Relaxed point defects in GeGa2Se2Si (R3m)

Each is one defect in a periodic cell, named by the atoms that it adds and removes. Nearby atoms may have rearranged, and its site needn't be the most stable one. Unless it was free, the lattice is the bulk crystal's, which may come from another functional.

One Ga vacancy (Ga15Ge8Se16Si8, charge -1), loosely relaxed in r2SCAN+rVV10:
47
Lattice="1.9156 -9.9536 0 -9.5778 -3.3179 0 0 -4.4238 -11.1305" pbc="T T T"
Se -5.715 -11.989 -9.551
Se -3.767 -15.357 -9.469
Se -7.631 -15.34 -9.495
Se -1.9 -12.021 -9.504
Se -7.71 -8.722 -9.464
Se -3.843 -8.599 -9.484
Se -0.059 -8.635 -9.454
Ga -7.611 -13.173 -8.503
Ga -3.751 -13.084 -8.456
Ga -1.971 -9.892 -8.467
Ga -5.745 -9.816 -8.406
Ga -7.701 -6.445 -8.423
Se -1.919 -4.855 -8.444
Ga -3.888 -6.474 -8.194
Ga 0.046 -6.498 -8.198
Si -1.922 -3.701 -6.234
Si -7.653 -13.341 -6.11
Si -3.822 -13.287 -6.051
Si -1.913 -9.988 -6.076
Si -5.759 -10.015 -6.004
Si -7.646 -6.663 -6.019
Si -3.899 -6.749 -5.857
Si 0.084 -6.716 -5.847
Ge 0.002 -11.298 -5.532
Ge -5.734 -14.402 -5.211
Ge -3.811 -11.088 -5.187
Ge -3.87 -4.507 -5.153
Ge -7.604 -11.202 -5.106
Ge -5.82 -7.848 -5.085
Ge -1.893 -7.808 -5.138
Ge 0.039 -4.477 -5.147
Ga 0.003 -11.233 -3.017
Ga -3.829 -11.105 -2.75
Ga -7.666 -4.454 -2.776
Ga -7.625 -11.158 -2.687
Ga -5.804 -7.824 -2.663
Ga -1.925 -7.826 -2.719
Ga -3.827 -4.477 -2.731
Ga -0.009 -4.465 -2.723
Se 0.006 -9.051 -1.754
Se -3.778 -2.251 -1.683
Se -0.03 -2.234 -1.676
Se -5.695 -12.24 -1.57
Se -7.721 -8.94 -1.561
Se -3.844 -8.914 -1.587
Se -5.758 -5.569 -1.624
Se -1.91 -5.592 -1.618

One Ga vacancy (Ga15Ge8Se16Si8, charge -3), relaxed in r2SCAN+rVV10:
47
Lattice="1.9156 -9.9536 0 -9.5778 -3.3179 0 0 -4.4238 -11.1305" pbc="T T T"
Se -7.665 -15.474 -9.487
Se -3.837 -15.467 -9.489
Se -1.909 -12.16 -9.517
Se -5.748 -12.138 -9.509
Se -7.669 -8.823 -9.483
Se -3.838 -8.824 -9.51
Se -0.005 -8.827 -9.512
Se -1.918 -5.513 -9.486
Ga -7.667 -13.258 -8.381
Ga -3.821 -13.251 -8.388
Ga -5.748 -9.93 -8.366
Ga -1.907 -9.949 -8.404
Ga -3.827 -6.614 -8.362
Ga 0.011 -13.265 -8.31
Ga -7.674 -6.627 -8.3
Ga 0.001 -6.616 -8.316
Si -7.668 -13.261 -5.995
Si -3.827 -13.283 -6.006
Si -1.905 -9.955 -6.018
Si -5.765 -9.944 -5.982
Si -3.844 -6.639 -5.982
Si -7.783 -6.692 -5.919
Si -0.014 -6.511 -5.933
Si -1.807 -3.386 -5.929
Ge -5.748 -14.394 -5.182
Ge -3.83 -11.061 -5.194
Ge 0 -11.088 -5.178
Ge -7.694 -11.049 -5.164
Ge -5.775 -7.725 -5.158
Ge -1.901 -7.742 -5.181
Ge -3.811 -4.415 -5.17
Ge -0.01 -4.432 -4.708
Ga -3.818 -11.091 -2.761
Ga 0.09 -11.083 -2.733
Ga -7.642 -10.98 -2.716
Ga -5.817 -7.829 -2.713
Ga -1.932 -7.674 -2.738
Ga -7.748 -4.467 -2.741
Ga -3.787 -4.533 -2.727
Se -5.713 -12.19 -1.672
Se -3.806 -8.899 -1.673
Se -0.001 -8.834 -1.685
Se -5.785 -5.566 -1.681
Se -1.938 -5.568 -1.655
Se -3.809 -2.251 -1.69
Se 0.003 -2.209 -1.669
Se -7.647 -8.875 -1.63

One Ga vacancy (Ga15Ge8Se16Si8, charge -2, atomic moments summing to 0.6 μB), relaxed in r2SCAN+rVV10:
47
Lattice="1.9156 -9.9536 0 -9.5778 -3.3179 0 0 -4.4238 -11.1305" pbc="T T T"
Se -7.661 -15.464 -9.456
Se -3.842 -15.444 -9.491
Se -5.759 -12.126 -9.515
Se -1.922 -12.132 -9.518
Se -7.67 -8.816 -9.473
Se -3.847 -8.8 -9.521
Se -0.015 -8.795 -9.517
Se -1.913 -5.503 -9.467
Ga -7.677 -13.223 -8.378
Ga -3.833 -13.224 -8.385
Ga -5.736 -9.924 -8.366
Ga -1.924 -9.918 -8.402
Ga -3.841 -6.607 -8.356
Ga -0.006 -13.248 -8.341
Ga -7.661 -6.619 -8.323
Ga 0.007 -6.601 -8.322
Si -7.67 -13.261 -5.993
Si -3.841 -13.266 -6.002
Si -5.759 -9.941 -5.981
Si -1.924 -9.938 -6.014
Si -3.836 -6.632 -5.973
Si -1.92 -3.319 -5.951
Si -7.675 -6.634 -5.932
Si -0.002 -6.608 -5.922
Ge -3.832 -11.056 -5.173
Ge -0.018 -11.045 -5.162
Ge -5.749 -14.362 -5.15
Ge -7.659 -11.063 -5.122
Ge -5.744 -7.741 -5.119
Ge -1.92 -7.747 -5.141
Ge -3.852 -4.42 -5.142
Ge -0.01 -4.404 -5.078
Ga -3.805 -11.117 -2.733
Ga 0.082 -11.095 -2.72
Ga -7.629 -11.011 -2.672
Ga -5.805 -7.856 -2.672
Ga -1.925 -7.703 -2.702
Ga -7.739 -4.492 -2.714
Ga -3.799 -4.549 -2.703
Se -0.005 -2.342 -1.798
Se 0.01 -8.861 -1.656
Se -5.784 -5.594 -1.653
Se -1.894 -5.554 -1.71
Se -3.801 -2.271 -1.669
Se -5.699 -12.228 -1.642
Se -7.659 -8.889 -1.63
Se -3.79 -8.925 -1.642

One Ge vacancy (Ga16Ge7Se16Si8, charge +2), loosely relaxed in r2SCAN+rVV10:
47
Lattice="1.9156 -9.9536 0 -9.5778 -3.3179 0 0 -4.4238 -11.1305" pbc="T T T"
Se -3.806 -15.483 -9.54
Se -5.687 -12.171 -9.534
Se -3.772 -8.883 -9.534
Se -7.64 -8.839 -9.532
Se 0.043 -8.848 -9.53
Se -7.68 -15.511 -9.416
Se -1.886 -5.48 -9.438
Se -1.714 -12.276 -9.192
Ga -7.61 -13.253 -8.421
Ga -3.809 -13.304 -8.377
Ga -5.719 -9.954 -8.435
Ga -1.85 -9.943 -8.379
Ga -3.814 -6.663 -8.445
Ga 0.034 -6.654 -8.434
Ga -7.613 -6.627 -8.427
Ga 0.233 -13.397 -8.037
Si -3.884 -6.666 -6.051
Si -7.665 -13.206 -6.028
Si -3.813 -13.249 -5.997
Si -1.906 -9.994 -5.996
Si -5.785 -9.925 -6.042
Si -7.863 -6.571 -6.04
Si -0.153 -6.472 -6.044
Si -0.558 -4.081 -5.594
Ge -7.798 -10.915 -5.165
Ge -5.928 -7.69 -5.162
Ge -1.963 -7.732 -5.154
Ge -5.781 -14.337 -5.131
Ge -3.88 -11.027 -5.146
Ge 0.037 -11.043 -5.093
Ge -3.884 -4.484 -5.085
Ga -0.228 -4.295 -3.054
Ga -7.761 -11.022 -2.741
Ga -3.924 -11.016 -2.711
Ga -5.825 -7.69 -2.739
Ga -2.013 -7.726 -2.723
Ga -7.738 -4.351 -2.698
Ga -0.077 -11.052 -2.639
Ga -3.884 -4.379 -2.632
Se -7.881 -8.722 -1.861
Se -1.925 -5.482 -1.686
Se -0.063 -2.236 -1.668
Se -5.85 -12.096 -1.589
Se -3.929 -8.806 -1.601
Se -0.084 -8.82 -1.616
Se -5.819 -5.49 -1.609
Se -3.918 -2.172 -1.568

One Ge vacancy (Ga16Ge7Se16Si8, charge -2), relaxed in r2SCAN+rVV10:
47
Lattice="1.9156 -9.9536 0 -9.5778 -3.3179 0 0 -4.4238 -11.1305" pbc="T T T"
Se -3.902 -15.476 -9.555
Se -1.973 -12.16 -9.566
Se -7.698 -15.517 -9.53
Se -5.799 -12.154 -9.512
Se -3.847 -8.82 -9.534
Se -1.946 -5.536 -9.539
Se -0.036 -8.747 -9.294
Se -7.861 -8.966 -9.103
Ga -0.058 -13.358 -8.492
Ga -3.871 -13.264 -8.455
Ga -1.901 -9.957 -8.451
Ga -3.808 -6.564 -8.487
Ga -7.752 -13.29 -8.437
Ga -5.772 -9.901 -8.413
Ga -7.682 -6.681 -8.427
Si -3.812 -13.311 -6.055
Si -1.922 -10.018 -6.062
Si -3.872 -6.677 -6.088
Si -1.915 -3.329 -6.086
Si -7.608 -13.358 -6.045
Si -5.662 -10.018 -6.03
Si -7.66 -6.629 -6.04
Ga 0.068 -6.637 -6.033
Ge -1.923 -7.78 -5.366
Si 0.005 -4.393 -5.364
Ge -7.584 -11.14 -5.296
Ge -5.696 -14.417 -5.17
Ge -3.777 -11.13 -5.173
Ge 0.011 -11.086 -5.226
Ge -5.765 -7.796 -5.23
Ge -3.81 -4.475 -5.238
Ga 0.005 -4.513 -2.952
Ga -7.644 -11.141 -2.871
Ga -1.9 -7.81 -2.925
Ga -3.814 -11.156 -2.76
Ga -0.002 -11.153 -2.798
Ga -5.743 -7.809 -2.808
Ga -7.648 -4.497 -2.756
Ga -3.83 -4.509 -2.804
Se -1.873 -5.619 -1.751
Se -7.682 -8.933 -1.738
Se -3.799 -8.903 -1.712
Se 0.009 -8.901 -1.743
Se 0.006 -2.338 -1.705
Se -5.753 -12.233 -1.649
Se -5.723 -5.615 -1.633
Se -3.812 -2.319 -1.637

One Ge vacancy (Ga16Ge7Se16Si8, charge -4), loosely relaxed in r2SCAN+rVV10:
47
Lattice="1.9156 -9.9536 0 -9.5778 -3.3179 0 0 -4.4238 -11.1305" pbc="T T T"
Se -3.789 -15.389 -9.483
Se -1.976 -12.091 -9.521
Se -0.026 -8.858 -9.487
Se -7.657 -15.477 -9.382
Se -5.778 -12.123 -9.444
Se -7.67 -8.795 -9.386
Se -3.848 -8.769 -9.439
Se -1.89 -5.477 -9.383
Ga -1.919 -9.93 -8.354
Ga -7.7 -13.249 -8.325
Ga -3.818 -13.209 -8.347
Ga -5.749 -9.905 -8.313
Ga -3.829 -6.547 -8.309
Ga -0.043 -13.208 -8.216
Ga -7.633 -6.584 -8.203
Ga 0.009 -6.614 -8.209
Si -3.834 -13.28 -5.957
Si -1.905 -9.944 -5.962
Si -7.668 -13.273 -5.937
Si -5.769 -9.933 -5.931
Si -3.831 -6.624 -5.928
Si -7.817 -6.717 -5.836
Si -0.004 -6.461 -5.836
Si -1.761 -3.407 -5.848
Ge -5.745 -14.42 -5.158
Ge -3.831 -11.059 -5.158
Ge -1.878 -7.727 -5.157
Ge -7.703 -11.053 -5.136
Ge -0.006 -11.105 -5.149
Ge -5.775 -7.705 -5.133
Ge -3.798 -4.393 -5.145
Ga -0.008 -4.412 -4.539
Ga -3.812 -11.104 -2.724
Ga 0.085 -11.085 -2.708
Ga -7.629 -11.01 -2.693
Ga -5.811 -7.847 -2.693
Ga -1.929 -7.683 -2.715
Ga -3.795 -4.551 -2.71
Ga -7.765 -4.503 -2.717
Se -3.805 -2.268 -1.655
Se -5.694 -12.222 -1.638
Se -7.618 -8.913 -1.582
Se -3.797 -8.916 -1.64
Se -0.005 -8.83 -1.646
Se -5.8 -5.58 -1.647
Se -1.985 -5.598 -1.58
Se -0.019 -2.182 -1.579

One Ge vacancy (Ga16Ge7Se16Si8, charge -1, atomic moments summing to 0.5 μB), loosely relaxed in r2SCAN+rVV10:
47
Lattice="1.9156 -9.9536 0 -9.5778 -3.3179 0 0 -4.4238 -11.1305" pbc="T T T"
Se -3.878 -15.5 -9.578
Se -1.945 -12.154 -9.589
Se -7.7 -15.493 -9.543
Se -5.79 -12.174 -9.526
Se -3.861 -8.855 -9.542
Se -1.826 -5.607 -9.317
Se -7.894 -8.998 -9.011
Se -0.017 -8.605 -8.994
Ga -3.854 -13.279 -8.463
Ga -0.055 -13.326 -8.464
Ga -3.831 -6.604 -8.461
Ga -7.678 -13.324 -8.362
Ga -5.73 -9.962 -8.367
Ga -1.947 -9.984 -8.401
Ga -7.679 -6.639 -8.402
Ga 0.189 -6.727 -6.946
Si -3.811 -13.319 -6.055
Si -3.86 -6.678 -6.074
Si -1.902 -3.356 -6.072
Si -7.587 -13.354 -5.982
Si -5.674 -10.039 -5.986
Si -1.91 -10.012 -6.027
Si -7.684 -6.693 -6.024
Si -0.038 -4.582 -5.454
Ge -7.722 -11.07 -5.385
Ge -1.833 -7.699 -5.407
Ge 0.023 -11.105 -5.2
Ge -5.754 -7.808 -5.198
Ge -3.822 -4.468 -5.218
Ge -5.697 -14.45 -5.136
Ge -3.79 -11.13 -5.119
Ga -0.016 -4.549 -3.012
Ga -7.734 -11.079 -2.934
Ga -1.866 -7.753 -2.939
Ga -0.012 -11.13 -2.776
Ga -5.766 -7.776 -2.772
Ga -3.841 -4.472 -2.774
Ga -3.829 -11.137 -2.711
Ga -7.651 -4.485 -2.729
Se -0.003 -2.366 -1.755
Se -5.829 -12.19 -1.702
Se -7.713 -8.904 -1.734
Se -3.777 -8.859 -1.743
Se -0.004 -8.887 -1.724
Se -1.878 -5.585 -1.733
Se -5.733 -5.582 -1.596
Se -3.819 -2.285 -1.597

One Ge vacancy (Ga16Ge7Se16Si8, charge -3, atomic moments summing to 0.5 μB), relaxed in r2SCAN+rVV10:
47
Lattice="1.9156 -9.9536 0 -9.5778 -3.3179 0 0 -4.4238 -11.1305" pbc="T T T"
Se -7.67 -15.542 -9.506
Se -3.873 -15.47 -9.516
Se -5.776 -12.16 -9.484
Se -1.962 -12.17 -9.518
Se 0.004 -8.855 -9.451
Se -3.795 -8.84 -9.513
Se -1.919 -5.548 -9.484
Se -7.685 -8.883 -9.422
Ga -0.036 -13.364 -8.453
Ga -3.788 -6.586 -8.456
Ga -7.745 -13.301 -8.431
Ga -3.855 -13.274 -8.421
Ga -5.769 -9.882 -8.428
Ga -1.841 -9.941 -8.432
Ga -7.657 -6.728 -8.424
Ga 0.007 -6.627 -6.277
Si -3.864 -6.696 -6.059
Si -7.633 -13.313 -6.034
Si -3.822 -13.313 -6.027
Si -5.725 -10.017 -6.037
Si -1.922 -9.985 -6.039
Si -7.703 -6.666 -6.027
Si -1.893 -3.339 -6.049
Ge -7.692 -11.08 -5.301
Ge -1.891 -7.751 -5.314
Si -0.011 -4.467 -5.317
Ge -5.73 -14.427 -5.187
Ge -3.808 -11.107 -5.198
Ge 0.006 -11.085 -5.218
Ge -5.778 -7.796 -5.226
Ge -3.809 -4.479 -5.232
Ga -7.64 -11.145 -2.88
Ga -1.944 -7.822 -2.892
Ga -0.012 -4.474 -2.923
Ga -3.843 -11.15 -2.77
Ga 0.015 -11.129 -2.79
Ga -5.753 -7.834 -2.801
Ga -7.659 -4.481 -2.757
Ga -3.838 -4.497 -2.802
Se -7.699 -8.927 -1.738
Se -3.857 -8.947 -1.652
Se -0.002 -8.893 -1.73
Se -5.733 -5.623 -1.655
Se -1.897 -5.607 -1.742
Se -3.817 -2.291 -1.657
Se 0.014 -2.271 -1.651
Se -5.727 -12.249 -1.616

One Si vacancy (Ga16Ge8Se16Si7, charge +2), loosely relaxed in r2SCAN+rVV10:
47
Lattice="1.9156 -9.9536 0 -9.5778 -3.3179 0 0 -4.4238 -11.1305" pbc="T T T"
Se -7.551 -15.386 -9.608
Se -2.023 -12.076 -9.577
Se -1.912 -5.605 -9.58
Se -3.851 -15.484 -9.503
Se -5.727 -12.163 -9.485
Se -7.627 -8.832 -9.519
Se -3.794 -8.83 -9.482
Se 0.026 -8.773 -9.492
Ga 0.008 -13.226 -9.298
Ga -3.838 -13.309 -8.355
Ga -7.658 -13.199 -8.37
Ga -5.713 -9.943 -8.382
Ga -1.853 -9.882 -8.352
Ga -7.651 -6.664 -8.367
Ga -3.868 -6.629 -8.384
Ga 0.066 -6.575 -8.356
Si -7.624 -13.284 -5.98
Si -3.703 -13.289 -5.968
Si -1.809 -10.082 -5.969
Si -5.738 -9.958 -5.991
Si -3.793 -6.685 -5.995
Si -7.81 -6.595 -5.984
Si -0.106 -6.499 -5.974
Ge -5.69 -14.364 -5.111
Ge 0.126 -11.198 -5.071
Ge -3.809 -11.068 -5.143
Ge -7.749 -10.977 -5.142
Ge -1.884 -7.815 -5.13
Ge -5.86 -7.715 -5.139
Ge -0.359 -4.189 -5.145
Ge -3.756 -4.513 -5.046
Ga -7.665 -11.068 -2.706
Ga -3.834 -11.091 -2.709
Ga -5.759 -7.758 -2.704
Ga -1.933 -7.769 -2.692
Ga -7.653 -4.443 -2.671
Ga -0.057 -4.404 -2.712
Ga 0.031 -11.144 -2.621
Ga -3.794 -4.46 -2.601
Se -5.749 -12.177 -1.595
Se -3.843 -8.884 -1.605
Se 0.003 -8.887 -1.6
Se -7.699 -8.845 -1.642
Se -5.735 -5.564 -1.57
Se -3.832 -2.241 -1.558
Se -1.891 -5.579 -1.54
Se 0.041 -2.243 -1.518

One Si vacancy (Ga16Ge8Se16Si7, charge -2), loosely relaxed in r2SCAN+rVV10:
47
Lattice="1.9156 -9.9536 0 -9.5778 -3.3179 0 0 -4.4238 -11.1305" pbc="T T T"
Se -1.945 -12.056 -9.562
Se -5.763 -12.026 -9.558
Se -3.787 -15.395 -9.513
Se -7.718 -8.763 -9.492
Se -0.035 -8.752 -9.524
Se -3.873 -8.699 -9.547
Se -7.693 -15.425 -9.439
Se -1.924 -5.142 -8.89
Ga -7.638 -13.238 -8.498
Ga -3.778 -13.124 -8.492
Ga -1.972 -9.937 -8.498
Ga -5.767 -9.843 -8.436
Ga -0.055 -6.575 -8.355
Ga -7.693 -6.48 -8.445
Ga -3.811 -6.537 -8.356
Si -7.644 -13.275 -6.104
Si -3.865 -13.272 -6.086
Si -1.934 -9.929 -6.096
Si -7.593 -6.658 -6.052
Ga -1.898 -3.492 -6.088
Si -5.741 -9.979 -6.033
Si -3.873 -6.691 -5.987
Si 0.085 -6.704 -5.978
Ge -0.003 -11.119 -5.468
Ge -3.894 -4.469 -5.267
Ge 0.091 -4.479 -5.26
Ge -5.758 -14.399 -5.234
Ge -7.601 -11.138 -5.155
Ge -3.812 -11.075 -5.216
Ge -1.902 -7.742 -5.212
Ge -5.741 -7.803 -5.15
Ga 0.002 -11.172 -2.996
Ga -3.837 -4.473 -2.85
Ga -3.842 -11.101 -2.781
Ga -1.907 -7.824 -2.792
Ga -7.65 -4.463 -2.802
Ga 0.016 -4.484 -2.838
Ga -7.631 -11.127 -2.737
Ga -5.771 -7.822 -2.732
Se 0.019 -8.993 -1.736
Se -5.736 -5.58 -1.664
Se -1.907 -5.579 -1.717
Se -3.79 -2.259 -1.732
Se -0.021 -2.261 -1.734
Se -5.715 -12.238 -1.607
Se -7.694 -8.911 -1.61
Se -3.818 -8.905 -1.626

One Si vacancy (Ga16Ge8Se16Si7, charge -4), loosely relaxed in r2SCAN+rVV10:
47
Lattice="1.9156 -9.9536 0 -9.5778 -3.3179 0 0 -4.4238 -11.1305" pbc="T T T"
Se -7.599 -15.42 -9.5
Se -3.777 -15.421 -9.466
Se -5.784 -12.091 -9.474
Se -1.947 -12.111 -9.486
Se 0.009 -8.867 -9.465
Se -7.693 -8.799 -9.455
Se -3.881 -8.797 -9.477
Se -1.908 -5.55 -9.502
Ga -7.643 -13.322 -8.378
Ga -3.784 -13.161 -8.406
Ga -1.951 -9.992 -8.409
Ga -5.766 -9.903 -8.378
Ga -3.744 -6.566 -8.385
Ga -0.088 -6.618 -8.394
Ga -7.687 -6.517 -8.395
Ga 0.004 -13.257 -6.744
Si -7.706 -13.267 -5.981
Si -3.827 -13.306 -6.011
Si -5.745 -9.947 -5.986
Si -1.885 -9.93 -6.01
Si -7.683 -6.672 -6.002
Si -3.842 -6.583 -5.988
Si 0.021 -6.589 -5.995
Ge -0.013 -11.203 -5.316
Ge -3.701 -4.331 -5.32
Ge -0.143 -4.335 -5.306
Ge -5.765 -14.391 -5.213
Ge -7.661 -11.06 -5.166
Ge -3.81 -11.072 -5.215
Ge -5.735 -7.733 -5.177
Ge -1.913 -7.715 -5.203
Ga -0.006 -11.061 -2.891
Ga -3.867 -4.476 -2.903
Ga 0.045 -4.492 -2.894
Ga -3.821 -11.11 -2.786
Ga -1.872 -7.754 -2.772
Ga -7.665 -4.502 -2.788
Ga -7.655 -11.081 -2.729
Ga -5.759 -7.806 -2.743
Se -3.794 -8.891 -1.653
Se -1.916 -5.525 -1.718
Se -3.815 -2.266 -1.715
Se -0.028 -2.268 -1.726
Se -5.723 -12.236 -1.647
Se -7.6 -8.922 -1.566
Se 0.025 -8.826 -1.596
Se -5.793 -5.621 -1.616

One Si vacancy (Ga16Ge8Se16Si7, charge +1, atomic moments summing to 0.6 μB), relaxed in r2SCAN+rVV10:
47
Lattice="1.9156 -9.9536 0 -9.5778 -3.3179 0 0 -4.4238 -11.1305" pbc="T T T"
Se -5.682 -12.067 -9.551
Se -3.827 -8.714 -9.564
Se -3.837 -15.421 -9.509
Se -7.672 -8.768 -9.509
Se -0.003 -8.73 -9.516
Se -7.719 -15.409 -9.38
Se -1.851 -12.098 -9.415
Se -1.913 -5.228 -9.173
Ga -3.804 -13.212 -8.406
Ga -7.601 -13.135 -8.44
Ga -5.723 -9.857 -8.428
Ga -1.945 -9.838 -8.435
Ga -7.66 -6.571 -8.377
Ga 0.015 -6.551 -8.353
Ga -3.838 -6.548 -8.381
Ga 0.001 -12.932 -7.933
Si -7.642 -13.287 -6.058
Si -1.878 -10.008 -6.057
Si -3.78 -13.271 -6.01
Si -5.736 -9.963 -6.029
Si -3.795 -6.705 -6.003
Si -7.722 -6.64 -5.983
Si -0.02 -6.615 -5.977
Ge 0.015 -11.4 -5.554
Ge -5.741 -14.392 -5.151
Ge -7.684 -11.06 -5.159
Ge -3.82 -11.057 -5.178
Ge -5.81 -7.75 -5.113
Ge -1.881 -7.813 -5.15
Ge -3.901 -4.545 -5.063
Ge -0.155 -4.386 -5.127
Ga 0.027 -11.275 -2.996
Ga -7.656 -11.119 -2.738
Ga -3.832 -11.111 -2.743
Ga -5.754 -7.81 -2.681
Ga -1.919 -7.812 -2.729
Ga -7.669 -4.452 -2.715
Ga -0.007 -4.484 -2.687
Ga -3.807 -4.505 -2.617
Se 0.009 -9.052 -1.808
Se -3.775 -2.254 -1.678
Se -5.739 -12.202 -1.6
Se -7.669 -8.927 -1.584
Se -3.82 -8.916 -1.598
Se -5.765 -5.588 -1.591
Se -1.889 -5.624 -1.554
Se -0.022 -2.256 -1.645

One Si vacancy (Ga16Ge8Se16Si7, charge -1, atomic moments summing to 0.6 μB), loosely relaxed in r2SCAN+rVV10:
47
Lattice="1.9156 -9.9536 0 -9.5778 -3.3179 0 0 -4.4238 -11.1305" pbc="T T T"
Se -5.775 -12.137 -9.579
Se -3.854 -8.793 -9.578
Se -3.847 -15.448 -9.531
Se -7.693 -8.813 -9.517
Se -0.035 -8.812 -9.53
Se -1.808 -12.209 -9.284
Se -7.874 -15.586 -9.02
Se -1.926 -5.254 -8.988
Ga -5.76 -9.923 -8.452
Ga -7.665 -13.229 -8.405
Ga -3.826 -13.2 -8.445
Ga -1.966 -9.966 -8.447
Ga -7.637 -6.598 -8.36
Ga -3.862 -6.63 -8.376
Ga 0.003 -6.645 -8.351
Ga -1.74 -3.438 -6.976
Si -3.855 -13.265 -6.059
Si -1.928 -9.933 -6.061
Si -7.649 -13.277 -6.028
Si -5.735 -9.959 -6.042
Si -7.584 -6.674 -5.979
Si 0.077 -6.677 -5.97
Si -3.83 -6.643 -6.003
Ge -0.036 -11.203 -5.429
Ge -0.052 -4.39 -5.386
Ge -3.742 -4.326 -5.4
Ge -5.741 -14.399 -5.185
Ge -3.832 -11.057 -5.203
Ge -1.894 -7.735 -5.185
Ge -7.615 -11.092 -5.12
Ge -5.706 -7.773 -5.107
Ga -0.009 -11.138 -2.95
Ga -3.778 -4.392 -2.929
Ga -0.072 -4.391 -2.933
Ga -3.841 -11.07 -2.759
Ga -1.925 -7.764 -2.763
Ga -7.676 -4.418 -2.759
Ga -7.652 -11.074 -2.711
Ga -5.741 -7.777 -2.7
Se -0.003 -8.944 -1.722
Se -7.746 -8.82 -1.696
Se -5.687 -5.5 -1.732
Se -1.914 -5.519 -1.715
Se -3.8 -2.231 -1.706
Se -0.033 -2.231 -1.703
Se -5.735 -12.177 -1.581
Se -3.814 -8.879 -1.588

One Si vacancy (Ga16Ge8Se16Si7, charge -3, atomic moments summing to 0.6 μB), relaxed in r2SCAN+rVV10:
47
Lattice="1.9156 -9.9536 0 -9.5778 -3.3179 0 0 -4.4238 -11.1305" pbc="T T T"
Se -7.642 -15.443 -9.46
Se -3.788 -15.419 -9.495
Se -5.775 -12.094 -9.514
Se -1.902 -12.13 -9.459
Se -7.684 -8.796 -9.476
Se -3.872 -8.79 -9.512
Se -0.012 -8.848 -9.492
Se -1.906 -5.452 -9.386
Ga -7.65 -13.305 -8.426
Ga -3.781 -13.163 -8.441
Ga -1.955 -9.989 -8.433
Ga -5.759 -9.905 -8.41
Ga -3.762 -6.569 -8.409
Ga -0.071 -6.613 -8.406
Ga -7.685 -6.518 -8.42
Ga -1.909 -3.345 -6.333
Si -7.68 -13.261 -6.03
Si -3.859 -13.285 -6.043
Si -5.744 -9.956 -6.014
Si -1.913 -9.916 -6.034
Si -7.642 -6.654 -6.029
Si -3.846 -6.625 -6.017
Si 0.037 -6.64 -6.012
Ge -0.011 -11.106 -5.321
Ge -3.814 -4.398 -5.297
Ge -0.021 -4.407 -5.286
Ge -5.769 -14.39 -5.213
Ge -7.641 -11.079 -5.173
Ge -3.816 -11.068 -5.215
Ge -5.73 -7.752 -5.19
Ge -1.913 -7.714 -5.2
Ga -0.003 -11.073 -2.888
Ga -3.854 -4.461 -2.878
Ga 0.029 -4.465 -2.869
Ga -3.828 -11.104 -2.786
Ga -5.754 -7.798 -2.764
Ga -1.897 -7.774 -2.773
Ga -7.662 -4.485 -2.789
Ga -7.656 -11.092 -2.742
Se -1.912 -5.53 -1.722
Se -3.806 -2.257 -1.712
Se -0.025 -2.259 -1.71
Se -5.727 -12.227 -1.642
Se -7.637 -8.896 -1.613
Se -3.814 -8.894 -1.645
Se 0.014 -8.868 -1.625
Se -5.763 -5.596 -1.643

One Se vacancy (Ga16Ge8Se15Si8, charge -2), relaxed in r2SCAN+rVV10:
47
Lattice="1.9156 -9.9536 0 -9.5778 -3.3179 0 0 -4.4238 -11.1305" pbc="T T T"
Se -7.705 -15.487 -9.55
Se -3.868 -15.441 -9.543
Se -5.76 -12.118 -9.546
Se -1.925 -12.13 -9.517
Se -7.689 -8.823 -9.493
Se -3.872 -8.805 -9.481
Se -0.022 -8.812 -9.53
Se -1.946 -5.485 -9.461
Ga -7.666 -13.259 -8.443
Ga -3.85 -13.237 -8.406
Ga -1.926 -9.908 -8.37
Ga -7.685 -6.602 -8.399
Ga -3.885 -6.59 -8.357
Ga -0.02 -13.224 -8.335
Ga -5.778 -9.939 -8.347
Ga -0.023 -6.625 -8.349
Si -7.685 -13.259 -6.069
Si -3.857 -13.247 -6.009
Si -1.938 -9.893 -5.993
Si -7.697 -6.62 -6.004
Si -3.861 -6.619 -5.975
Si -0.061 -6.648 -5.978
Si -5.802 -9.959 -5.949
Si -1.938 -3.263 -5.939
Ge -5.774 -14.358 -5.174
Ge -3.842 -11.038 -5.163
Ge -5.787 -7.732 -5.155
Ge -3.86 -4.396 -5.154
Ge -0.024 -4.425 -5.158
Ge -7.722 -11.089 -5.126
Ge -0.012 -10.986 -5.131
Ge -1.975 -7.713 -5.065
Ga -7.924 -11.625 -2.7
Ga -3.776 -11.04 -2.718
Ga 0.339 -10.563 -2.703
Ga -5.785 -7.87 -2.714
Ga -7.596 -4.475 -2.723
Ga -0.001 -4.495 -2.713
Ga -3.756 -4.352 -2.713
Ga -1.546 -7.962 -2.552
Se -7.751 -9.134 -1.713
Se -3.634 -2.006 -1.717
Se -5.641 -12.243 -1.633
Se -3.855 -8.859 -1.642
Se -5.687 -5.583 -1.65
Se -1.93 -5.52 -1.634
Se 0.1 -2.276 -1.637
